Relaxed structures: P63/m Nb3Se4(10-10) on Pm-3m MgAg(100)

3 cells of Nb3Se4(10-10) on 10 of MgAg(100), with [0001] along [013]; the film is strained by +3.3% and −0.2% in the plane and −0.8% along its normal. The learned potential PET-MAD placed the film on the substrate, for up to three pairs of terminations. DFT then relaxed up to 6 Å on each side of the interface, with the rest of the substrate held and the rest of the film rigid, and the same atoms of each slab alone.

The interface (40 Ag, 40 Mg, 36 Nb and 48 Se atoms), relaxed in r2SCAN+rVV10:
164
Lattice="3.2858 9.8574 0 -9.8574 3.2858 0 0 0 43.2" pbc="T T F"
Ag -4.931 1.643 7.156
Ag -1.645 1.643 7.156
Ag -8.216 4.929 7.156
Ag -4.931 4.929 7.156
Ag -1.645 4.929 7.156
Ag 1.641 4.929 7.156
Ag -4.931 8.215 7.156
Ag -1.645 8.215 7.156
Ag 1.641 8.215 7.156
Ag -4.931 11.501 7.156
Mg -6.573 3.285 8.702
Mg -3.287 3.285 8.702
Mg -0.001 3.285 8.702
Mg -6.573 6.571 8.702
Mg -3.287 6.571 8.702
Mg -0.001 6.571 8.702
Mg -6.573 9.857 8.702
Mg -3.287 9.857 8.702
Mg -0.001 9.857 8.702
Mg 3.285 9.857 8.702
Ag -4.93 1.644 10.367
Ag -1.645 1.644 10.367
Ag -8.216 4.93 10.367
Ag -4.93 4.93 10.367
Ag -1.645 4.93 10.367
Ag 1.641 4.93 10.367
Ag -4.93 8.215 10.367
Ag -1.645 8.215 10.367
Ag 1.641 8.215 10.367
Ag -4.93 11.501 10.367
Mg 0 0 11.983
Mg -6.572 3.286 11.983
Mg -3.286 3.286 11.983
Mg 0 3.286 11.983
Mg -6.572 6.572 11.983
Mg -3.286 6.572 11.983
Mg 0 6.572 11.983
Mg -6.572 9.857 11.983
Mg -3.286 9.857 11.983
Mg 0 9.857 11.983
Ag -4.929 1.643 13.626
Ag -1.643 1.643 13.626
Ag -8.214 4.929 13.626
Ag -4.929 4.929 13.626
Ag -1.643 4.929 13.626
Ag 1.643 4.929 13.626
Ag -4.929 8.214 13.626
Ag -1.643 8.214 13.626
Ag 1.643 8.214 13.626
Ag -4.929 11.5 13.626
Mg -9.802 3.32 15.245
Mg -3.322 3.298 15.231
Mg -6.522 9.883 15.196
Mg -6.573 3.271 15.323
Mg 0.023 3.251 15.286
Mg -6.536 6.48 15.27
Mg -3.259 6.53 15.27
Mg -0.018 6.594 15.277
Mg -0.097 9.861 15.252
Mg -3.325 9.907 15.354
Ag -1.754 1.643 16.763
Ag -8.135 8.189 16.802
Ag 1.656 8.376 16.806
Ag -1.608 4.856 16.93
Ag -4.873 8.078 16.909
Ag -1.701 8.244 17.029
Ag -4.948 1.688 17.118
Ag -4.846 4.741 17.095
Ag -8.177 4.855 17.155
Ag -4.993 11.73 17.199
Mg -6.564 9.852 18.151
Mg 0.145 6.642 18.406
Mg -6.435 6.434 18.474
Mg -3.198 6.501 18.533
Mg -0.308 0.395 18.615
Mg 0.248 3.589 18.618
Mg -0.135 9.844 18.607
Mg -3.05 3.203 18.674
Mg -3.48 9.798 18.657
Mg -6.522 3.106 18.903
Nb -8.203 5.043 20.418
Nb -7.218 8.353 20.434
Nb -5.922 11.535 20.374
Se -0.887 2.534 20.741
Se 1.454 9.093 20.661
Se 0.183 5.874 20.853
Se -7.414 2.949 21.699
Se -6.422 6.284 21.746
Se -5.315 9.5 21.765
Nb -0.088 0.475 22.13
Nb 0.925 3.784 22.18
Nb 2.07 7.078 22.172
Se -2.371 1.238 23.645
Se -1.307 4.532 23.667
Se -0.19 7.838 23.657
Se -6.542 11.777 24.148
Se -4.928 3.934 24.171
Se -8.752 5.185 24.15
Se -3.84 7.215 24.172
Se -7.668 8.48 24.162
Se -2.747 10.498 24.169
Nb -7.267 2.889 24.544
Nb -6.188 6.175 24.545
Nb -5.095 9.454 24.543
Nb -2.45 3.083 25.453
Nb -1.349 6.39 25.452
Nb -0.252 9.674 25.454
Nb -0.826 0.721 25.693
Nb 0.269 4.006 25.693
Nb 1.365 7.292 25.693
Nb -5.841 4.235 26.61
Nb -4.746 7.52 26.61
Nb -3.651 10.806 26.61
Se -4.375 1.924 26.976
Se -8.195 3.195 26.957
Se -3.279 5.21 26.976
Se -7.1 6.481 26.957
Se -2.184 8.496 26.976
Se -6.004 9.767 26.957
Se -0.904 2.569 27.493
Se 0.191 5.855 27.493
Se 1.286 9.141 27.493
Nb -3.19 3.344 28.959
Nb -2.095 6.63 28.959
Nb -0.999 9.915 28.959
Se -5.62 4.185 29.38
Se -4.525 7.471 29.38
Se -3.429 10.757 29.38
Se -2.55 1.3 30.411
Se -1.455 4.586 30.411
Se -0.36 7.872 30.411
Nb -4.98 2.144 30.832
Nb -3.884 5.43 30.832
Nb -2.789 8.716 30.832
Se -7.209 2.881 32.396
Se -6.114 6.167 32.396
Se -5.019 9.453 32.396
Se 0.138 2.253 32.661
Se 1.233 5.538 32.661
Se 2.328 8.824 32.661
Se -3.697 3.535 32.808
Se -2.602 6.82 32.808
Se -1.506 10.106 32.808
Nb -2.231 1.217 33.097
Nb -1.136 4.503 33.097
Nb -0.04 7.788 33.097
Nb -7.283 4.728 34.207
Nb -6.187 8.014 34.207
Nb -5.092 11.3 34.207
Nb -5.583 2.34 34.333
Nb -4.488 5.625 34.333
Nb -3.393 8.911 34.333
Nb -0.643 2.522 35.05
Nb 0.452 5.807 35.05
Nb 1.547 9.093 35.05
Se -2.95 1.462 35.612
Se -1.854 4.748 35.612
Se -0.759 8.034 35.612
Se -9.211 3.547 35.758
Se -8.116 6.833 35.758
Se -7.021 10.119 35.758
Se -5.629 4.18 36.115
Se -4.533 7.466 36.115
Se -3.438 10.752 36.115

The strained slab of P63/m Nb3Se4(10-10) alone (36 Nb and 48 Se atoms), relaxed in r2SCAN+rVV10:
84
Lattice="3.2858 9.8574 0 -9.8574 3.2858 0 0 0 28.8" pbc="T T F"
Nb -8.242 5.008 6.543
Nb -7.146 8.293 6.544
Nb -6.05 11.579 6.545
Se -0.735 2.507 6.692
Se 0.36 5.792 6.693
Se 1.456 9.078 6.694
Se -7.466 2.925 7.827
Se -6.371 6.209 7.827
Se -5.276 9.494 7.827
Nb -0.113 0.475 8.221
Nb 0.981 3.759 8.221
Nb 2.077 7.045 8.221
Se -2.378 1.231 9.741
Se -1.283 4.516 9.741
Se -0.188 7.802 9.742
Se -4.939 3.91 10.27
Se -8.752 5.177 10.261
Se -3.844 7.196 10.27
Se -7.657 8.463 10.26
Se -2.748 10.482 10.271
Se -6.561 11.749 10.26
Nb -7.285 2.867 10.643
Nb -6.19 6.153 10.643
Nb -5.095 9.439 10.643
Nb -2.448 3.079 11.541
Nb -1.353 6.365 11.541
Nb -0.257 9.651 11.542
Nb -0.829 0.703 11.79
Nb 0.266 3.989 11.79
Nb 1.361 7.275 11.79
Nb -5.844 4.217 12.707
Nb -4.749 7.503 12.707
Nb -3.654 10.789 12.707
Se -4.378 1.907 13.073
Se -8.198 3.177 13.054
Se -3.282 5.193 13.073
Se -7.103 6.463 13.054
Se -2.187 8.478 13.073
Se -6.007 9.749 13.054
Se -0.907 2.551 13.59
Se 0.188 5.837 13.59
Se 1.283 9.123 13.59
Nb -3.193 3.326 15.057
Nb -2.098 6.612 15.057
Nb -1.002 9.898 15.057
Se -5.623 4.168 15.477
Se -4.528 7.453 15.477
Se -3.432 10.739 15.477
Se -2.553 1.282 16.508
Se -1.458 4.568 16.508
Se -0.363 7.854 16.508
Nb -4.983 2.126 16.93
Nb -3.887 5.412 16.93
Nb -2.792 8.698 16.93
Se -7.212 2.863 18.493
Se -6.117 6.149 18.493
Se -5.021 9.435 18.493
Se 0.135 2.235 18.759
Se 1.23 5.521 18.759
Se 2.325 8.807 18.759
Se -3.7 3.517 18.905
Se -2.605 6.803 18.905
Se -1.509 10.088 18.905
Nb -2.234 1.199 19.194
Nb -1.139 4.485 19.194
Nb -0.043 7.771 19.194
Nb -7.286 4.711 20.304
Nb -6.19 7.997 20.304
Nb -5.095 11.282 20.304
Nb -5.586 2.322 20.43
Nb -4.491 5.608 20.43
Nb -3.396 8.894 20.43
Nb -0.646 2.504 21.147
Nb 0.449 5.79 21.147
Nb 1.544 9.075 21.147
Se -2.952 1.445 21.709
Se -1.857 4.73 21.709
Se -0.762 8.016 21.709
Se -9.214 3.53 21.855
Se -8.119 6.815 21.855
Se -7.024 10.101 21.855
Se -5.632 4.162 22.212
Se -4.536 7.448 22.212
Se -3.441 10.734 22.212

The interface (40 Ag, 40 Mg, 36 Nb and 48 Se atoms), relaxed in r2SCAN+rVV10:
164
Lattice="3.2858 9.8574 0 -9.8574 3.2858 0 0 0 43.2" pbc="T T F"
Ag -4.931 1.643 7.122
Ag -1.645 1.643 7.122
Ag -8.216 4.929 7.122
Ag -4.931 4.929 7.122
Ag -1.645 4.929 7.122
Ag 1.641 4.929 7.122
Ag -4.931 8.215 7.122
Ag -1.645 8.215 7.122
Ag 1.641 8.215 7.122
Ag -4.931 11.501 7.122
Mg -6.573 3.285 8.668
Mg -3.287 3.285 8.668
Mg -0.001 3.285 8.668
Mg -6.573 6.571 8.668
Mg -3.287 6.571 8.668
Mg -0.001 6.571 8.668
Mg -6.573 9.857 8.668
Mg -3.287 9.857 8.668
Mg -0.001 9.857 8.668
Mg 3.285 9.857 8.668
Ag -4.93 1.644 10.332
Ag -1.645 1.644 10.332
Ag -8.216 4.93 10.332
Ag -4.93 4.93 10.332
Ag -1.645 4.93 10.332
Ag 1.641 4.93 10.332
Ag -4.93 8.215 10.332
Ag -1.645 8.215 10.332
Ag 1.641 8.215 10.332
Ag -4.93 11.501 10.332
Mg 0 0 11.948
Mg -6.572 3.286 11.948
Mg -3.286 3.286 11.948
Mg 0 3.286 11.948
Mg -6.572 6.572 11.948
Mg -3.286 6.572 11.948
Mg 0 6.572 11.948
Mg -6.572 9.857 11.948
Mg -3.286 9.857 11.948
Mg 0 9.857 11.948
Ag -4.929 1.643 13.591
Ag -1.643 1.643 13.591
Ag -8.214 4.929 13.591
Ag -4.929 4.929 13.591
Ag -1.643 4.929 13.591
Ag 1.643 4.929 13.591
Ag -4.929 8.214 13.591
Ag -1.643 8.214 13.591
Ag 1.643 8.214 13.591
Ag -4.929 11.5 13.591
Mg -6.615 3.289 15.222
Mg -3.298 3.29 15.176
Mg 0.051 3.295 15.202
Mg -6.586 6.609 15.235
Mg -3.29 6.565 15.212
Mg 0.011 6.583 15.21
Mg -6.553 9.846 15.241
Mg -3.307 9.846 15.211
Mg -0.013 9.873 15.194
Mg -6.524 13.114 15.234
Ag -1.552 1.647 16.77
Ag -1.549 4.941 16.824
Ag -5.02 4.96 16.843
Ag 1.65 8.178 16.841
Ag -1.762 11.489 16.84
Ag -4.899 8.244 16.947
Ag -1.65 8.215 16.857
Ag -8.203 4.975 16.969
Ag 1.626 4.995 16.963
Ag -4.9 11.406 17.018
Mg -3.314 3.274 18.18
Mg 0.088 9.927 18.289
Mg -3.324 6.482 18.386
Mg -6.585 3.333 18.528
Mg -0.05 3.261 18.518
Mg -6.546 13.124 18.486
Mg -6.586 6.615 18.565
Mg -0.002 6.623 18.643
Mg -3.196 9.837 18.679
Mg -6.572 9.865 18.67
Se -1.975 6.572 20.613
Se -0.944 9.873 20.626
Se -3.054 3.256 20.682
Se -0.644 0.619 20.928
Se 1.562 7.197 20.862
Se 0.445 3.89 20.972
Se -5.675 5.952 21.015
Se -4.632 9.245 20.976
Se -6.702 2.647 21.068
Nb -8.023 4.884 21.502
Nb -6.95 8.184 21.495
Nb -5.796 11.532 21.484
Nb -3.056 5.091 22.431
Nb -1.962 8.377 22.43
Nb -4.172 1.809 22.452
Nb -1.423 2.698 22.598
Nb -0.322 5.986 22.567
Nb 0.756 9.291 22.559
Nb -7.622 2.975 23.518
Nb -6.537 6.249 23.504
Nb -5.434 9.544 23.491
Se -5.023 3.931 23.881
Se -8.876 5.204 23.903
Se -3.937 7.211 23.864
Se -7.779 8.496 23.898
Se -2.847 10.483 23.877
Se -6.688 11.782 23.875
Se -2.576 1.254 24.402
Se -1.476 4.562 24.393
Se -0.38 7.836 24.378
Nb -4.917 2.052 25.835
Nb -3.822 5.338 25.835
Nb -2.727 8.624 25.835
Se -7.347 2.894 26.256
Se -6.252 6.18 26.256
Se -5.156 9.465 26.256
Se -3.182 3.294 27.287
Se -2.087 6.58 27.287
Se -0.991 9.866 27.287
Nb -5.611 4.138 27.708
Nb -4.516 7.424 27.708
Nb -3.421 10.71 27.708
Se -7.907 4.911 29.174
Se -6.811 8.196 29.174
Se -5.716 11.482 29.174
Se -1.708 1.001 29.71
Se -5.525 2.269 29.688
Se -0.613 4.287 29.71
Se -4.43 5.555 29.688
Se 0.482 7.573 29.71
Se -3.335 8.841 29.688
Nb -2.963 3.249 30.057
Nb -1.868 6.535 30.057
Nb -0.772 9.82 30.057
Nb -9.075 3.475 30.973
Nb -7.98 6.761 30.973
Nb -6.885 10.046 30.973
Nb -6.367 4.392 31.211
Nb -5.272 7.677 31.211
Nb -4.177 10.963 31.211
Nb -2.63 1.316 32.115
Nb -1.535 4.601 32.115
Nb -0.439 7.887 32.115
Se -0.074 2.293 32.487
Se -3.888 3.56 32.466
Se 1.022 5.579 32.487
Se -2.793 6.846 32.466
Se 2.117 8.864 32.487
Se -1.698 10.132 32.466
Se -7.536 2.956 33.011
Se -6.441 6.241 33.011
Se -5.345 9.527 33.011
Nb 0.057 0.426 34.479
Nb 1.153 3.712 34.479
Nb 2.248 6.998 34.479
Se -2.457 1.259 34.908
Se -1.361 4.545 34.908
Se -0.266 7.83 34.908
Se -8.077 4.962 36.02
Se -6.981 8.248 36.02
Se -5.886 11.534 36.02
Nb -0.564 2.455 36.175
Nb 0.532 5.741 36.175
Nb 1.627 9.027 36.175

The strained slab of P63/m Nb3Se4(10-10) alone (36 Nb and 48 Se atoms), relaxed in r2SCAN+rVV10:
84
Lattice="3.2858 9.8574 0 -9.8574 3.2858 0 0 0 28.8" pbc="T T F"
Se -3.081 3.292 6.588
Se -1.985 6.578 6.588
Se -0.89 9.863 6.588
Se -0.659 0.659 6.932
Se 0.437 3.945 6.931
Se 1.532 7.231 6.932
Se -6.913 2.744 7.086
Se -5.817 6.03 7.086
Se -4.722 9.316 7.086
Nb -8.138 4.978 7.634
Nb -7.043 8.264 7.634
Nb -5.948 11.55 7.634
Nb -4.306 1.874 8.365
Nb -3.21 5.16 8.365
Nb -2.115 8.447 8.365
Nb -1.44 2.745 8.504
Nb -0.345 6.029 8.504
Nb 0.749 9.315 8.504
Nb -7.672 3 9.601
Nb -6.576 6.286 9.601
Nb -5.481 9.572 9.601
Se -5.091 3.962 9.895
Se -3.996 7.248 9.895
Se -2.901 10.534 9.895
Se -8.938 5.248 10.052
Se -7.843 8.533 10.052
Se -6.747 11.819 10.052
Se -2.695 1.335 10.31
Se -1.6 4.621 10.311
Se -0.505 7.907 10.31
Nb -4.91 2.07 11.872
Nb -3.815 5.356 11.872
Nb -2.72 8.642 11.872
Se -7.34 2.911 12.292
Se -6.245 6.197 12.292
Se -5.149 9.483 12.292
Se -3.175 3.312 13.324
Se -2.08 6.598 13.324
Se -0.985 9.884 13.324
Nb -5.604 4.156 13.745
Nb -4.509 7.442 13.745
Nb -3.414 10.728 13.745
Se -7.9 4.928 15.211
Se -6.804 8.214 15.211
Se -5.709 11.5 15.211
Se -1.701 1.019 15.747
Se -5.518 2.287 15.725
Se -0.606 4.304 15.747
Se -4.423 5.572 15.725
Se 0.489 7.59 15.747
Se -3.328 8.858 15.725
Nb -2.956 3.266 16.094
Nb -1.861 6.552 16.094
Nb -0.765 9.838 16.094
Nb -9.068 3.492 17.01
Nb -7.973 6.778 17.01
Nb -6.878 10.064 17.01
Nb -6.36 4.409 17.248
Nb -5.265 7.695 17.248
Nb -4.17 10.981 17.248
Nb -2.623 1.333 18.152
Nb -1.528 4.619 18.152
Nb -0.432 7.905 18.152
Se -0.067 2.31 18.524
Se -3.881 3.578 18.503
Se 1.029 5.596 18.524
Se -2.786 6.864 18.503
Se 2.124 8.882 18.524
Se -1.691 10.149 18.503
Se -7.529 2.973 19.048
Se -6.434 6.259 19.048
Se -5.339 9.545 19.048
Nb 0.064 0.444 20.516
Nb 1.16 3.729 20.516
Nb 2.255 7.015 20.516
Se -2.45 1.276 20.945
Se -1.354 4.562 20.945
Se -0.259 7.848 20.945
Se -8.07 4.98 22.057
Se -6.974 8.266 22.057
Se -5.879 11.552 22.057
Nb -0.557 2.472 22.211
Nb 0.539 5.758 22.211
Nb 1.634 9.044 22.211

The interface (40 Ag, 40 Mg, 36 Nb and 48 Se atoms), relaxed in r2SCAN+rVV10:
164
Lattice="3.2858 9.8574 0 -9.8574 3.2858 0 0 0 43.2" pbc="T T F"
Mg -0.001 0 7.147
Mg -6.572 3.285 7.147
Mg -3.286 3.285 7.147
Mg -0.001 3.285 7.147
Mg -6.572 6.571 7.147
Mg -3.286 6.571 7.147
Mg -0.001 6.571 7.147
Mg -6.572 9.857 7.147
Mg -3.286 9.857 7.147
Mg -0.001 9.857 7.147
Ag -4.929 1.644 8.692
Ag -1.643 1.644 8.692
Ag -8.214 4.93 8.692
Ag -4.929 4.93 8.692
Ag -1.643 4.93 8.692
Ag 1.643 4.93 8.692
Ag -4.929 8.215 8.692
Ag -1.643 8.215 8.692
Ag 1.643 8.215 8.692
Ag -4.929 11.501 8.692
Mg 0 0 10.361
Mg -6.571 3.285 10.361
Mg -3.286 3.285 10.361
Mg 0 3.285 10.361
Mg -6.571 6.571 10.361
Mg -3.285 6.571 10.361
Mg 0 6.571 10.361
Mg -6.571 9.857 10.361
Mg -3.285 9.857 10.361
Mg 0 9.857 10.361
Ag -4.929 1.643 11.96
Ag -1.643 1.643 11.96
Ag -8.214 4.929 11.96
Ag -4.929 4.929 11.96
Ag -1.643 4.929 11.96
Ag 1.643 4.929 11.96
Ag -4.929 8.214 11.96
Ag -1.643 8.214 11.96
Ag 1.643 8.214 11.96
Ag -4.929 11.5 11.96
Mg 0 0 13.602
Mg -6.572 3.286 13.602
Mg -3.286 3.286 13.602
Mg 0 3.286 13.602
Mg -6.572 6.572 13.602
Mg -3.286 6.572 13.602
Mg 0 6.572 13.602
Mg -6.572 9.857 13.602
Mg -3.286 9.857 13.602
Mg 0 9.857 13.602
Ag -1.629 1.64 15.216
Ag -4.923 1.679 15.248
Ag -8.271 4.937 15.211
Ag -1.579 4.906 15.197
Ag 1.605 4.931 15.208
Ag -4.936 4.959 15.297
Ag -4.93 8.228 15.349
Ag -1.589 8.197 15.251
Ag 1.641 8.186 15.257
Ag -4.984 11.493 15.339
Mg -6.674 3.371 16.884
Mg -3.15 3.361 16.916
Mg -3.128 6.488 16.94
Mg -6.702 6.598 16.892
Mg 0.051 9.905 16.901
Mg -0.072 0.058 17.003
Mg -0.015 3.204 17.013
Mg 0.041 6.446 16.998
Mg -6.663 9.833 17.016
Mg -3.274 9.884 16.955
Ag -4.867 1.825 18.195
Ag -4.902 5.037 18.334
Ag -4.835 8.092 18.33
Ag -1.553 8.207 18.301
Ag -5.053 11.575 18.474
Ag 1.521 8.291 18.575
Ag -1.78 1.65 18.721
Ag -1.583 4.726 18.712
Ag 1.56 4.816 18.654
Ag -8.235 4.932 18.69
Nb -3.767 3.419 20.377
Nb -2.84 6.786 20.394
Nb -1.643 10.025 20.424
Se -6.25 4.267 20.686
Se -4.046 10.853 20.788
Se -5.277 7.602 20.851
Se -3.089 1.371 21.75
Se -2.041 4.709 21.74
Se -0.999 7.952 21.776
Nb -5.571 2.252 22.169
Nb -4.534 5.506 22.171
Nb -3.455 8.802 22.209
Se -7.881 3.005 23.659
Se -6.802 6.276 23.667
Se -5.715 9.58 23.677
Se -0.59 2.391 24.183
Se -4.392 3.657 24.171
Se 0.509 5.676 24.187
Se -3.322 6.933 24.181
Se 1.593 8.955 24.182
Se -2.209 10.236 24.173
Nb -2.935 1.344 24.547
Nb -1.838 4.639 24.548
Nb -0.762 7.912 24.543
Nb -7.963 4.842 25.464
Nb -6.868 8.127 25.463
Nb -5.766 11.428 25.462
Nb -6.339 2.468 25.704
Nb -5.243 5.754 25.704
Nb -4.148 9.04 25.704
Nb -1.497 2.696 26.621
Nb -0.401 5.982 26.621
Nb 0.694 9.268 26.621
Se -0.03 0.386 26.987
Se -3.85 1.657 26.968
Se 1.065 3.672 26.987
Se -2.755 4.943 26.968
Se 2.161 6.958 26.987
Se -1.66 8.228 26.968
Se -6.417 4.316 27.504
Se -5.322 7.602 27.504
Se -4.226 10.888 27.504
Nb -8.703 5.091 28.971
Nb -7.607 8.377 28.971
Nb -6.512 11.663 28.971
Se -1.275 2.647 29.391
Se -0.18 5.933 29.391
Se 0.915 9.219 29.391
Se -8.063 3.047 30.422
Se -6.968 6.333 30.422
Se -5.872 9.619 30.422
Nb -0.635 0.606 30.844
Nb 0.461 3.891 30.844
Nb 1.556 7.177 30.844
Se -2.864 1.343 32.407
Se -1.769 4.628 32.407
Se -0.674 7.914 32.407
Se -5.375 4 32.673
Se -4.28 7.286 32.673
Se -3.184 10.572 32.673
Se 0.648 1.996 32.819
Se 1.743 5.282 32.819
Se 2.838 8.568 32.819
Nb -7.744 2.964 33.108
Nb -6.648 6.25 33.108
Nb -5.553 9.536 33.108
Nb -2.938 3.19 34.218
Nb -1.842 6.476 34.218
Nb -0.747 9.762 34.218
Nb -1.238 0.801 34.344
Nb -0.143 4.087 34.344
Nb 0.952 7.373 34.344
Nb -6.156 4.269 35.061
Nb -5.061 7.555 35.061
Nb -3.965 10.841 35.061
Se -8.462 3.21 35.623
Se -7.367 6.495 35.623
Se -6.272 9.781 35.623
Se -4.867 2.009 35.769
Se -3.771 5.295 35.769
Se -2.676 8.581 35.769
Se -1.284 2.642 36.126
Se -0.189 5.927 36.126
Se 0.907 9.213 36.126
